Relaxed point defects in ZnInGaO4 (R3m)

Each is one defect in a periodic cell, named by the atoms that it adds and removes. Nearby atoms may have rearranged, and its site needn't be the most stable one. Unless it was free, the lattice is the bulk crystal's, which may come from another functional.

Fe in place of one Ga atom (FeGa8In9O36Zn9, atomic moments summing to 4.8 μB), loosely relaxed in r2SCAN:
63
Lattice="-4.9657 -8.6009 0 4.9657 -8.6009 0 -1.6552 -4.7783 8.5881" pbc="T T T"
O 1.653 -12.426 0.512
O 0.005 -15.293 0.553
O -1.652 -12.422 0.552
O -3.308 -9.562 0.553
O -0.003 -9.566 0.552
O 3.311 -9.565 0.553
O -1.657 -6.693 0.551
O 1.656 -6.694 0.55
O -0.001 -3.825 0.551
O 0.002 -17.204 2.504
Ga 0 -15.295 2.522
O 1.657 -14.351 2.506
O -1.654 -14.337 2.503
Ga -1.658 -12.425 2.521
Fe 1.656 -12.425 2.527
O -3.309 -11.47 2.503
O -0.011 -11.464 2.509
O 3.324 -11.464 2.506
Ga -3.31 -9.559 2.52
Ga -0.001 -9.556 2.521
Ga 3.313 -9.556 2.522
O -1.654 -8.603 2.503
O 1.656 -8.603 2.503
Ga -1.651 -6.695 2.521
Ga 1.656 -6.692 2.519
O 0.002 -5.737 2.502
Ga 0.005 -3.826 2.521
O -1.657 -18.162 4.472
O -3.313 -15.291 4.469
O 0.002 -15.289 4.473
O -4.967 -12.425 4.472
O -1.654 -12.423 4.474
O 1.655 -12.424 4.515
O -3.31 -9.559 4.471
O -0.001 -9.561 4.474
O -1.655 -6.689 4.473
In -0.002 -17.203 5.542
In -1.659 -14.333 5.541
In -3.313 -11.469 5.543
In -1.657 -8.601 5.542
In 1.653 -8.6 5.541
In -0.001 -5.733 5.545
In 1.656 -14.335 5.555
In -0.003 -11.468 5.56
In 3.311 -11.469 5.555
O -1.66 -16.244 6.595
O -3.313 -13.378 6.606
O -0.01 -13.384 6.616
O -4.967 -10.512 6.602
O -1.662 -10.51 6.609
O 1.653 -10.502 6.616
O -3.312 -7.645 6.6
O -0.004 -7.645 6.605
O -1.652 -4.781 6.617
Zn -3.307 -19.114 8.585
Zn -1.655 -16.25 8.562
Zn -3.31 -13.383 8.576
Zn -0.001 -13.388 8.584
Zn -4.963 -10.515 8.569
Zn -1.656 -10.515 8.578
Zn -3.31 -7.652 8.568
Zn 0 -7.649 8.575
Zn -1.652 -4.784 8.584

Cr in place of one Ga atom (CrGa8In9O36Zn9, charge +3), loosely relaxed in r2SCAN:
63
Lattice="-4.9657 -8.6009 0 4.9657 -8.6009 0 -1.6552 -4.7783 8.5881" pbc="T T T"
Zn -1.653 -14.327 0.008
Zn -4.955 -8.61 0.018
Zn 1.648 -8.612 0.008
Zn -0.02 -5.725 0.012
O -3.303 -9.564 0.549
O 1.651 -6.69 0.533
O 0.049 -15.259 0.59
O -1.608 -12.394 0.582
O -0.005 -9.618 0.584
O 3.305 -9.618 0.589
O -1.708 -6.667 0.61
O -0.048 -3.792 0.609
O 1.65 -12.42 0.678
O -0.004 -17.201 2.491
Ga -0.048 -15.305 2.519
O -1.669 -14.343 2.49
O 1.663 -14.147 2.528
Ga -1.689 -12.459 2.525
O 0.159 -11.565 2.516
O 3.152 -11.571 2.528
O -3.305 -11.48 2.502
Ga -3.302 -9.563 2.508
Ga 0.013 -9.512 2.524
Ga 3.297 -9.511 2.518
O -1.643 -8.602 2.503
O 1.654 -8.587 2.491
Ga -1.596 -6.711 2.542
Ga 1.655 -6.692 2.513
O 0.018 -5.746 2.499
Ga 0.047 -3.865 2.542
Cr 1.656 -12.425 2.559
O -1.66 -18.226 4.426
O 0.052 -15.255 4.427
O -1.598 -12.394 4.444
O 1.65 -12.42 4.379
O -3.302 -9.564 4.448
O 0.001 -9.626 4.443
O -3.312 -15.292 4.469
O -5.015 -12.402 4.455
O -1.699 -6.658 4.456
In 0.008 -17.209 5.467
In -1.655 -14.329 5.516
In -3.309 -11.459 5.524
In -1.663 -8.611 5.523
In 1.65 -8.608 5.515
In 1.652 -14.365 5.619
In 3.335 -11.453 5.618
In 0.002 -5.734 5.557
In -0.034 -11.451 5.652
O -1.626 -16.265 6.55
O -3.301 -13.357 6.592
O 0.008 -13.384 6.612
O -4.955 -10.477 6.601
O -1.688 -10.495 6.635
O 1.662 -10.519 6.611
O -3.334 -7.675 6.599
O -0.016 -7.666 6.589
O -1.683 -4.764 6.621
Zn -1.671 -16.24 8.482
Zn -4.957 -10.521 8.521
Zn -3.3 -7.652 8.52
Zn -3.314 -13.377 8.567
Zn -0.007 -7.648 8.566

Cr in place of one Ga atom (CrGa8In9O36Zn9, charge +1, atomic moments summing to 1.8 μB), relaxed in r2SCAN:
63
Lattice="-4.9657 -8.6009 0 4.9657 -8.6009 0 -1.6552 -4.7783 8.5881" pbc="T T T"
Zn -1.648 -14.329 0.006
Zn -4.96 -8.608 0.002
Zn 1.651 -8.615 0.005
Zn -0.011 -5.731 0.001
O 1.655 -6.693 0.547
O 0.025 -15.284 0.573
O -1.639 -12.406 0.572
O 1.652 -12.423 0.572
O -3.305 -9.564 0.552
O -0.009 -9.583 0.573
O 3.315 -9.586 0.574
O -1.68 -6.688 0.576
O -0.017 -3.807 0.576
O 0.003 -17.205 2.504
Ga -0.018 -15.295 2.519
O -1.66 -14.339 2.5
O 1.657 -14.231 2.515
Ga -1.667 -12.44 2.523
Cr 1.654 -12.425 2.549
O -3.309 -11.473 2.509
O 0.091 -11.522 2.51
O 3.22 -11.524 2.517
Ga -3.305 -9.561 2.515
Ga 0.007 -9.541 2.523
Ga 3.304 -9.541 2.519
O -1.651 -8.602 2.509
O 1.655 -8.597 2.502
Ga -1.633 -6.695 2.522
Ga 1.655 -6.691 2.517
O 0.007 -5.74 2.501
Ga 0.013 -3.842 2.523
O -1.655 -18.185 4.448
O 0.022 -15.279 4.449
O -3.312 -15.291 4.47
O -4.985 -12.414 4.458
O -1.631 -12.41 4.458
O 1.651 -12.423 4.475
O -3.306 -9.561 4.463
O -0.002 -9.589 4.458
O -1.674 -6.679 4.457
In 0.003 -17.206 5.513
In -1.654 -14.332 5.532
In -3.309 -11.464 5.534
In -1.659 -8.606 5.532
In 1.653 -8.606 5.531
In -0.002 -5.734 5.545
In 1.653 -14.338 5.571
In -0.006 -11.466 5.594
In 3.312 -11.466 5.571
O -1.648 -16.252 6.579
O -3.309 -13.37 6.596
O -0.005 -13.388 6.62
O -4.965 -10.503 6.595
O -1.668 -10.505 6.621
O 1.659 -10.505 6.621
O -3.319 -7.652 6.595
O -0.008 -7.654 6.595
O -1.66 -4.776 6.616
Zn -1.65 -16.252 8.538
Zn -4.961 -10.5 8.547
Zn -3.32 -7.659 8.547
Zn -3.312 -13.382 8.569
Zn -0.002 -7.649 8.568

Cr in place of one Ga atom (CrGa8In9O36Zn9, charge -1, atomic moments summing to 3.4 μB), loosely relaxed in r2SCAN:
63
Lattice="-4.9657 -8.6009 0 4.9657 -8.6009 0 -1.6552 -4.7783 8.5881" pbc="T T T"
Zn -0.024 -11.46 0.012
Zn -3.305 -5.729 0.009
Zn -1.66 -2.879 0.009
O -0.004 -15.299 0.538
O -1.676 -12.442 0.541
O 1.635 -12.415 0.503
O -3.309 -9.562 0.549
O 3.312 -9.553 0.539
O 0.002 -9.537 0.541
O -1.638 -6.694 0.533
O 0.008 -3.842 0.532
O 1.661 -6.698 0.551
O 0.006 -17.206 2.503
Ga 0.016 -15.301 2.518
O 1.672 -14.426 2.502
O -1.647 -14.342 2.504
Ga -1.669 -12.425 2.521
Cr 1.634 -12.412 2.509
O -3.313 -11.47 2.504
O -0.106 -11.409 2.503
O 3.397 -11.437 2.502
Ga -3.31 -9.559 2.524
Ga 3.327 -9.566 2.519
Ga -0.007 -9.548 2.522
O -1.656 -8.601 2.504
O 1.664 -8.608 2.504
Ga -1.653 -6.697 2.517
Ga 1.663 -6.696 2.519
O 0.008 -5.74 2.502
Ga 0.005 -3.823 2.517
O -1.651 -18.143 4.484
O -3.306 -15.295 4.471
O -0.011 -15.302 4.483
O -4.952 -12.438 4.483
O -1.674 -12.442 4.483
O 1.645 -12.417 4.502
O -3.312 -9.558 4.48
O 0.004 -9.533 4.483
O -1.635 -6.696 4.483
In 1.654 -14.329 5.529
In -0.001 -11.467 5.526
In 3.304 -11.471 5.531
In 0 -17.2 5.571
In -1.656 -14.338 5.558
In -3.313 -11.47 5.555
In -1.656 -8.599 5.555
In 1.656 -8.6 5.558
In 0.003 -5.736 5.551
O -1.667 -16.24 6.622
O -3.316 -13.384 6.614
O -0.007 -13.377 6.605
O -4.972 -10.52 6.613
O -1.651 -10.516 6.6
O 1.65 -10.508 6.606
O -3.306 -7.636 6.614
O 0 -7.639 6.613
O -1.653 -4.78 6.605
Zn -3.313 -13.381 8.578
Zn 0.005 -13.386 8.568
Zn -1.645 -10.523 8.569
Zn 1.66 -10.522 8.57
Zn -0.005 -7.651 8.578
Zn -1.653 -4.784 8.572

Cr in place of one Ga atom (CrGa8In9O36Zn9, atomic moments summing to 2.7 μB), relaxed in r2SCAN:
63
Lattice="-4.9657 -8.6009 0 4.9657 -8.6009 0 -1.6552 -4.7783 8.5881" pbc="T T T"
O -0.017 -15.3 0.547
O 1.687 -12.445 0.546
O 3.307 -9.543 0.546
O -1.643 -12.424 0.554
O -3.31 -9.561 0.55
O 0.004 -9.572 0.554
O -1.672 -6.7 0.557
O 1.633 -6.681 0.551
O -0.002 -3.808 0.557
O 0.01 -17.209 2.505
Ga -0.024 -15.31 2.522
O 1.615 -14.376 2.513
O -1.667 -14.343 2.502
Ga -1.639 -12.434 2.52
Cr 1.692 -12.446 2.524
O -3.293 -11.471 2.503
O 0.033 -11.489 2.509
O 3.324 -11.415 2.514
Ga -3.304 -9.562 2.519
Ga 0.016 -9.568 2.52
Ga 3.315 -9.528 2.522
O -1.645 -8.617 2.503
O 1.655 -8.59 2.502
Ga -1.665 -6.706 2.52
Ga 1.638 -6.681 2.521
O -0.018 -5.725 2.501
Ga 0.008 -3.808 2.52
O -1.658 -18.143 4.48
O -3.321 -15.287 4.475
O -0.015 -15.298 4.48
O -4.963 -12.417 4.466
O -1.648 -12.423 4.471
O 1.677 -12.437 4.483
O -3.31 -9.558 4.473
O 0.002 -9.565 4.471
O -1.661 -6.697 4.466
In -0.004 -17.203 5.549
In -1.66 -14.335 5.549
In 1.651 -14.338 5.543
In -3.309 -11.469 5.542
In 0.006 -11.472 5.545
In 3.311 -11.463 5.544
In -1.655 -8.604 5.542
In 1.653 -8.6 5.55
In -0.008 -5.73 5.542
O -1.66 -16.244 6.616
O -3.315 -13.377 6.607
O -0.005 -13.377 6.608
O -4.967 -10.514 6.603
O -1.659 -10.511 6.61
O 1.65 -10.512 6.609
O -3.312 -7.645 6.602
O -0.005 -7.644 6.606
O -1.655 -4.779 6.602
Zn -0.016 -19.131 8.57
Zn -1.63 -16.263 8.582
Zn -4.956 -16.249 8.578
Zn 1.659 -16.229 8.569
Zn -3.306 -13.391 8.578
Zn -0.005 -13.372 8.579
Zn -1.68 -10.502 8.581
Zn 1.643 -10.517 8.58
Zn -1.652 -4.784 8.57

Cr in place of one Ga atom (CrGa8In9O36Zn9, charge +2, atomic moments summing to 0.9 μB), loosely relaxed in r2SCAN:
63
Lattice="-4.9657 -8.6009 0 4.9657 -8.6009 0 -1.6552 -4.7783 8.5881" pbc="T T T"
Zn -1.648 -14.329 0.007
Zn -4.957 -8.609 0.008
Zn 1.651 -8.614 0.006
Zn -0.018 -5.727 0.01
O -3.302 -9.566 0.549
O 1.652 -6.691 0.539
O 0.032 -15.278 0.581
O -1.61 -12.394 0.587
O 1.65 -12.421 0.63
O -0.004 -9.615 0.588
O 3.313 -9.597 0.582
O -1.694 -6.679 0.589
O -0.033 -3.798 0.59
O 0.004 -17.205 2.502
Ga -0.026 -15.298 2.516
O -1.666 -14.343 2.495
O 1.662 -14.181 2.524
Ga -1.699 -12.458 2.527
O 3.178 -11.554 2.526
O -3.317 -11.479 2.502
O 0.131 -11.548 2.53
Ga -3.304 -9.562 2.511
Ga 0.006 -9.504 2.526
Ga 3.303 -9.53 2.516
O -1.651 -8.592 2.503
O 1.656 -8.59 2.496
Ga -1.626 -6.688 2.532
Ga 1.652 -6.69 2.515
O 0.009 -5.741 2.494
Ga 0.013 -3.852 2.534
Cr 1.624 -12.405 2.552
O -1.657 -18.204 4.435
O 0.035 -15.27 4.436
O -1.606 -12.396 4.447
O 1.659 -12.426 4.432
O 0 -9.617 4.446
O -3.314 -15.291 4.467
O -4.992 -12.411 4.46
O -3.296 -9.568 4.456
O -1.679 -6.675 4.459
In 0.01 -17.211 5.482
In -1.654 -14.332 5.518
In -3.308 -11.462 5.535
In -1.66 -8.609 5.532
In 1.653 -8.608 5.517
In 1.655 -14.351 5.585
In -0.014 -11.462 5.637
In 3.325 -11.46 5.588
In 0.002 -5.736 5.555
O -1.635 -16.259 6.555
O -3.297 -13.366 6.596
O 0 -13.39 6.616
O -4.96 -10.489 6.6
O -1.674 -10.502 6.631
O 1.663 -10.508 6.617
O -3.328 -7.664 6.597
O -0.006 -7.666 6.595
O -1.67 -4.77 6.615
Zn -1.658 -16.247 8.487
Zn -4.963 -10.51 8.538
Zn -3.312 -7.651 8.534
Zn -3.312 -13.379 8.57
Zn -0.004 -7.65 8.57

Mn in place of one Ga atom (Ga8In9MnO36Zn9, charge +4, atomic moments summing to 3.8 μB), loosely relaxed in r2SCAN:
63
Lattice="-4.9657 -8.6009 0 4.9657 -8.6009 0 -1.6552 -4.7783 8.5881" pbc="T T T"
Zn -0.004 -17.198 0.008
Zn -1.649 -14.316 0.009
Zn -1.652 -8.594 0.009
Zn 1.645 -8.614 0.01
Zn -0.027 -5.717 0.016
Zn 1.651 -2.872 0.009
O -3.311 -9.556 0.529
O 1.654 -6.69 0.511
O 0.043 -15.274 0.57
O -1.611 -12.395 0.575
O 1.661 -12.427 0.615
O -0.004 -9.607 0.575
O 3.318 -9.603 0.569
O -1.7 -6.676 0.587
O -0.035 -3.792 0.587
O -1.67 -14.35 2.44
O -3.309 -11.48 2.446
O 1.658 -8.587 2.44
O 0.018 -5.748 2.434
O 0.006 -17.21 2.457
Ga -0.029 -15.301 2.523
O 1.659 -14.179 2.513
Ga -1.669 -12.456 2.537
O 0.14 -11.552 2.511
O 3.175 -11.554 2.516
Ga -3.303 -9.562 2.523
Ga 0.017 -9.53 2.539
Ga 3.302 -9.531 2.525
O -1.648 -8.601 2.453
Ga 1.652 -6.692 2.533
Mn 1.657 -12.428 2.58
Ga -1.617 -6.694 2.553
Ga 0.019 -3.859 2.552
O -1.666 -18.196 4.431
O 0.023 -15.268 4.431
O 1.65 -12.423 4.431
O -3.319 -15.289 4.471
O -4.984 -12.418 4.46
O -1.634 -12.409 4.453
O -3.293 -9.572 4.452
O -0.003 -9.589 4.454
O -1.673 -6.677 4.46
In 0.005 -17.209 5.492
In -1.658 -14.336 5.548
In 1.652 -8.603 5.548
In 1.65 -14.353 5.585
In -3.311 -11.464 5.555
In -0.022 -11.457 5.617
In 3.323 -11.459 5.584
In -1.659 -8.607 5.55
In -0.001 -5.735 5.58
O -1.635 -16.26 6.572
O -3.306 -13.365 6.629
O -0.002 -13.384 6.627
O -4.964 -10.49 6.602
O 1.658 -10.513 6.627
O -3.329 -7.662 6.599
O -0.013 -7.659 6.629
O -1.677 -4.766 6.625
O -1.677 -10.502 6.651
Zn -1.629 -16.26 8.515
Zn -4.962 -10.493 8.532
Zn -3.325 -7.659 8.53

Mn in place of one Ga atom (Ga8In9MnO36Zn9, charge +2, atomic moments summing to 1.9 μB), loosely relaxed in r2SCAN:
63
Lattice="-4.9657 -8.6009 0 4.9657 -8.6009 0 -1.6552 -4.7783 8.5881" pbc="T T T"
Zn -1.649 -14.327 0.005
Zn -4.957 -8.609 0.006
Zn 1.65 -8.613 0.004
Zn -0.016 -5.728 0.007
O 1.653 -6.691 0.539
O 0.034 -15.276 0.583
O -1.625 -12.4 0.581
O 1.654 -12.424 0.623
O -3.306 -9.563 0.552
O -0.007 -9.598 0.582
O 3.312 -9.597 0.583
O -1.692 -6.681 0.593
O -0.028 -3.8 0.592
O 0 -17.204 2.501
Ga -0.036 -15.301 2.52
O -1.667 -14.343 2.492
O 1.659 -14.184 2.517
Ga -1.681 -12.453 2.526
Mn 1.651 -12.424 2.547
O 3.179 -11.551 2.519
O -3.308 -11.475 2.503
O 0.129 -11.546 2.511
Ga -3.305 -9.562 2.514
Ga 0.011 -9.522 2.525
Ga 3.3 -9.524 2.519
O -1.649 -8.602 2.504
O 1.655 -8.59 2.493
Ga -1.613 -6.702 2.532
Ga 1.655 -6.691 2.516
O 0.013 -5.743 2.496
Ga 0.03 -3.855 2.532
O -1.659 -18.202 4.436
O 0.033 -15.269 4.437
O 1.65 -12.422 4.426
O -0.001 -9.603 4.45
O -3.312 -15.292 4.471
O -4.994 -12.409 4.454
O -1.619 -12.403 4.451
O -3.304 -9.563 4.458
O -1.683 -6.673 4.454
In 0.006 -17.209 5.492
In -1.657 -14.331 5.529
In -3.309 -11.461 5.533
In -1.662 -8.61 5.531
In 1.651 -8.605 5.527
In 1.654 -14.347 5.582
In -0.017 -11.46 5.61
In 3.321 -11.464 5.582
In 0.002 -5.734 5.553
O -1.636 -16.259 6.573
O -3.305 -13.362 6.599
O 0.002 -13.386 6.615
O -4.963 -10.492 6.6
O -1.676 -10.502 6.63
O 1.662 -10.513 6.615
O -3.327 -7.659 6.598
O -0.013 -7.661 6.596
O -1.67 -4.771 6.615
Zn -1.652 -16.25 8.521
Zn -4.96 -10.508 8.538
Zn -3.313 -7.655 8.536
Zn -3.314 -13.382 8.572
Zn -0.002 -7.646 8.571

Mn in place of one Ga atom (Ga8In9MnO36Zn9, atomic moments summing to 3.8 μB), loosely relaxed in r2SCAN:
63
Lattice="-4.9657 -8.6009 0 4.9657 -8.6009 0 -1.6552 -4.7783 8.5881" pbc="T T T"
Zn -0.006 -11.468 0.01
Zn -3.311 -5.752 0.001
Zn -1.643 -2.863 0.002
O -0.006 -15.297 0.545
O -1.658 -12.438 0.542
O -3.315 -9.557 0.547
O 0.008 -9.552 0.542
O 3.31 -9.553 0.544
O -1.651 -6.693 0.55
O 0.002 -3.83 0.55
O 1.662 -12.431 0.602
O 1.653 -6.692 0.55
O 0.003 -17.205 2.505
Ga -0.005 -15.3 2.521
O 1.653 -14.388 2.51
O -1.656 -14.341 2.502
Ga -1.661 -12.429 2.519
Mn 1.661 -12.43 2.522
O -3.308 -11.468 2.5
O -0.041 -11.446 2.497
O 3.354 -11.442 2.509
Ga -3.31 -9.558 2.52
Ga 0 -9.552 2.518
Ga 3.314 -9.55 2.52
O -1.655 -8.606 2.499
O 1.658 -8.6 2.502
Ga -1.652 -6.699 2.522
Ga 1.655 -6.691 2.523
O 0.002 -5.736 2.511
Ga 0.008 -3.823 2.522
O 1.659 -12.425 4.43
O -1.657 -18.149 4.479
O -3.306 -15.294 4.48
O -0.009 -15.297 4.481
O -4.959 -12.424 4.48
O -1.662 -12.429 4.475
O -3.31 -9.557 4.475
O 0 -9.55 4.474
O -1.654 -6.697 4.479
In -0.001 -17.205 5.548
In 1.652 -14.345 5.533
In -0.012 -11.462 5.525
In 3.318 -11.46 5.534
In -0.003 -5.736 5.544
In -1.656 -14.333 5.554
In -3.311 -11.465 5.551
In -1.656 -8.602 5.551
In 1.651 -8.604 5.554
O -1.655 -16.248 6.626
O -3.316 -13.379 6.61
O 0.012 -13.366 6.591
O -4.968 -10.506 6.621
O -1.658 -10.511 6.607
O 1.65 -10.531 6.592
O -3.319 -7.648 6.62
O -0.003 -7.643 6.612
O -1.671 -4.769 6.589
Zn -3.31 -13.384 8.581
Zn 0.005 -13.375 8.566
Zn -1.654 -10.517 8.576
Zn 1.651 -10.524 8.567
Zn 0.001 -7.649 8.582
Zn -1.656 -4.781 8.564

Mn in place of one Ga atom (Ga8In9MnO36Zn9, charge +1, atomic moments summing to 2.9 μB), loosely relaxed in r2SCAN:
63
Lattice="-4.9657 -8.6009 0 4.9657 -8.6009 0 -1.6552 -4.7783 8.5881" pbc="T T T"
Zn -0.034 -5.717 0.002
O -3.31 -9.56 0.548
O 1.629 -6.676 0.548
O -0.007 -15.294 0.557
O -1.623 -12.414 0.566
O 1.693 -12.45 0.621
O 0.006 -9.592 0.566
O 3.306 -9.554 0.556
O -1.687 -6.695 0.577
O -0.016 -3.795 0.576
O 0.008 -17.209 2.506
Ga -0.033 -15.309 2.52
O -1.67 -14.345 2.5
O 1.607 -14.302 2.518
Mn 1.697 -12.451 2.533
Ga -1.642 -12.448 2.521
O -3.29 -11.476 2.5
O 0.113 -11.531 2.508
O 3.251 -11.444 2.518
Ga -3.301 -9.564 2.515
Ga 0.027 -9.556 2.521
Ga 3.308 -9.521 2.52
O -1.639 -8.618 2.501
O 1.656 -8.583 2.499
Ga -1.652 -6.707 2.526
Ga 1.636 -6.679 2.521
O -0.016 -5.727 2.504
Ga 0.014 -3.82 2.525
O 1.682 -12.441 4.425
O -1.663 -18.159 4.466
O -3.323 -15.285 4.478
O -0.004 -15.287 4.467
O -4.977 -12.404 4.458
O -1.629 -12.409 4.458
O -3.306 -9.562 4.466
O 0.001 -9.589 4.459
O -1.678 -6.693 4.46
In -0.001 -17.206 5.52
In -1.659 -14.333 5.543
In -3.31 -11.463 5.541
In -1.659 -8.611 5.54
In 1.651 -8.602 5.543
In -0.01 -5.727 5.546
In 1.648 -14.351 5.558
In -0.008 -11.465 5.574
In 3.323 -11.455 5.558
O -1.648 -16.252 6.604
O -3.311 -13.369 6.604
O 0.005 -13.374 6.603
O -4.964 -10.497 6.608
O -1.67 -10.507 6.622
O 1.654 -10.523 6.604
O -3.323 -7.656 6.605
O -0.011 -7.651 6.603
O -1.672 -4.77 6.594
Zn -1.631 -16.262 8.555
Zn -4.955 -16.248 8.579
Zn -3.306 -13.393 8.579
Zn -0.006 -13.368 8.581
Zn -4.98 -10.538 8.557
Zn 1.642 -10.517 8.582
Zn -3.3 -7.623 8.554
Zn -1.651 -4.784 8.571

Mn in place of one Ga atom (Ga8In9MnO36Zn9, charge +3, atomic moments summing to 1 μB), relaxed in r2SCAN:
63
Lattice="-4.9657 -8.6009 0 4.9657 -8.6009 0 -1.6552 -4.7783 8.5881" pbc="T T T"
Zn -1.643 -14.323 0.003
Zn -4.953 -8.604 0.007
Zn 1.655 -8.613 0.004
Zn -0.009 -5.723 0.008
O -3.298 -9.56 0.545
O 1.66 -6.688 0.525
O 0.043 -15.273 0.574
O -1.612 -12.396 0.575
O 1.661 -12.424 0.622
O 0 -9.604 0.577
O 3.321 -9.598 0.576
O -1.688 -6.673 0.589
O -0.028 -3.795 0.59
O 0.006 -17.202 2.48
Ga -0.03 -15.299 2.525
O -1.663 -14.343 2.468
O 1.665 -14.176 2.51
Ga -1.675 -12.454 2.535
O 0.146 -11.551 2.505
O 3.181 -11.553 2.512
O -3.303 -11.48 2.483
Ga -3.297 -9.562 2.522
Ga 0.018 -9.52 2.535
Ga 3.304 -9.521 2.526
O -1.64 -8.597 2.484
O 1.66 -8.585 2.47
Ga -1.608 -6.696 2.546
Ga 1.659 -6.689 2.527
O 0.021 -5.742 2.473
Ga 0.034 -3.856 2.547
Mn 1.661 -12.423 2.561
O -1.652 -18.199 4.436
O 0.037 -15.27 4.436
O 1.658 -12.423 4.416
O -3.307 -15.289 4.473
O -4.986 -12.41 4.46
O -1.614 -12.402 4.451
O -3.292 -9.564 4.459
O 0.004 -9.602 4.451
O -1.675 -6.672 4.459
In 0.013 -17.208 5.488
In -1.648 -14.331 5.531
In -3.301 -11.461 5.535
In -1.652 -8.605 5.534
In 1.657 -8.605 5.53
In 1.66 -14.348 5.58
In -0.01 -11.461 5.609
In 3.326 -11.461 5.58
In 0.006 -5.736 5.563
O -1.629 -16.259 6.576
O -3.298 -13.36 6.606
O 0.012 -13.383 6.619
O -4.957 -10.492 6.606
O -1.666 -10.501 6.638
O 1.667 -10.516 6.618
O -3.321 -7.66 6.605
O -0.006 -7.661 6.607
O -1.67 -4.765 6.621
Zn -1.644 -16.249 8.515
Zn -4.953 -10.504 8.538
Zn -3.309 -7.654 8.537
Zn -3.309 -13.375 8.574
Zn 0.001 -7.641 8.575

Co in place of one Ga atom (CoGa8In9O36Zn9, atomic moments summing to 1.9 μB), loosely relaxed in r2SCAN:
63
Lattice="-4.9657 -8.6009 0 4.9657 -8.6009 0 -1.6552 -4.7783 8.5881" pbc="T T T"
Zn 1.657 -14.325 0.016
Zn 0.01 -11.477 0.023
Zn 3.3 -11.478 0.015
O -0.001 -15.297 0.545
O -1.659 -12.434 0.544
O -3.316 -9.557 0.544
O 0.004 -9.553 0.545
O 3.313 -9.557 0.545
O -1.652 -6.692 0.549
O 1.655 -6.693 0.547
O 0.001 -3.83 0.549
O 1.656 -12.427 0.633
O 0.001 -17.204 2.504
Ga 0 -15.29 2.515
O -1.655 -14.34 2.501
O 1.655 -14.336 2.496
Ga -1.653 -12.43 2.515
O -3.309 -11.469 2.497
O 0 -11.47 2.488
O 3.311 -11.47 2.497
Ga -3.311 -9.558 2.518
Ga 0.005 -9.558 2.516
Ga 3.308 -9.56 2.515
O -1.655 -8.604 2.496
O 1.658 -8.601 2.501
Ga -1.654 -6.688 2.516
Ga 1.658 -6.693 2.519
O 0.005 -5.738 2.512
Ga -0.003 -3.827 2.516
Co 1.657 -12.426 2.575
O 1.657 -12.426 4.441
O -1.654 -18.156 4.472
O -3.305 -15.295 4.477
O -0.002 -15.295 4.472
O -4.963 -12.419 4.471
O -1.66 -12.426 4.469
O -3.31 -9.559 4.477
O -0.001 -9.554 4.47
O -1.659 -6.697 4.471
In -0.004 -17.201 5.547
In 1.651 -14.348 5.535
In -0.009 -11.464 5.525
In 3.32 -11.46 5.536
In -0.001 -5.735 5.538
In -1.656 -14.338 5.553
In -3.315 -11.469 5.553
In -1.658 -8.599 5.553
In 1.657 -8.601 5.552
O -1.652 -16.249 6.629
O -3.315 -13.38 6.607
O 0.009 -13.369 6.59
O -4.967 -10.501 6.626
O -1.659 -10.512 6.604
O 1.651 -10.528 6.591
O -3.321 -7.651 6.625
O -0.003 -7.643 6.607
O -1.67 -4.771 6.585
Zn -3.311 -13.383 8.581
Zn 0.005 -13.38 8.566
Zn -1.654 -10.517 8.574
Zn 1.655 -10.522 8.566
Zn 0 -7.648 8.58
Zn -1.656 -4.781 8.562

Co in place of one Ga atom (CoGa8In9O36Zn9, charge +2, atomic moments summing to 3.8 μB), loosely relaxed in r2SCAN:
63
Lattice="-4.9657 -8.6009 0 4.9657 -8.6009 0 -1.6552 -4.7783 8.5881" pbc="T T T"
Zn -0.004 -5.736 0.005
O -1.64 -12.421 0.55
O -3.309 -9.561 0.544
O 1.654 -6.692 0.542
O 0.022 -15.278 0.558
O 0.003 -9.576 0.551
O 3.309 -9.586 0.558
O -1.674 -6.681 0.572
O -0.02 -3.816 0.572
O 1.661 -12.428 0.656
O -0.003 -17.201 2.485
Ga -0.02 -15.293 2.523
O -1.659 -14.341 2.487
O 1.658 -14.27 2.493
Ga -1.668 -12.444 2.526
Co 1.659 -12.429 2.543
O -3.309 -11.477 2.488
O 0.054 -11.503 2.465
O 3.254 -11.507 2.493
Ga -3.307 -9.56 2.515
Ga 0.01 -9.539 2.524
Ga 3.302 -9.541 2.521
O -1.648 -8.601 2.49
O 1.657 -8.597 2.487
Ga -1.63 -6.695 2.536
Ga 1.657 -6.693 2.526
O 0.009 -5.74 2.502
Ga 0.015 -3.844 2.537
O 1.649 -12.418 4.382
O -1.657 -18.187 4.456
O -3.306 -15.295 4.479
O 0.023 -15.276 4.458
O -4.989 -12.408 4.472
O -1.631 -12.409 4.462
O -3.309 -9.559 4.463
O -0.001 -9.589 4.46
O -1.681 -6.678 4.47
In 0.002 -17.205 5.514
In -1.657 -14.334 5.544
In -3.311 -11.461 5.545
In -1.661 -8.606 5.542
In 1.651 -8.604 5.543
In 1.653 -14.36 5.581
In -0.027 -11.453 5.589
In 3.331 -11.454 5.58
In 0 -5.736 5.553
O -1.638 -16.259 6.608
O -3.31 -13.367 6.604
O 0.017 -13.371 6.598
O -4.961 -10.486 6.625
O -1.675 -10.501 6.627
O 1.657 -10.534 6.599
O -3.33 -7.664 6.622
O -0.01 -7.654 6.605
O -1.683 -4.762 6.603
Zn -1.666 -16.243 8.565
Zn -6.614 -13.386 8.587
Zn -3.316 -13.382 8.576
Zn 0.004 -13.38 8.582
Zn -4.959 -10.527 8.568
Zn 1.656 -10.521 8.583
Zn -3.297 -7.647 8.566
Zn -0.004 -7.645 8.577
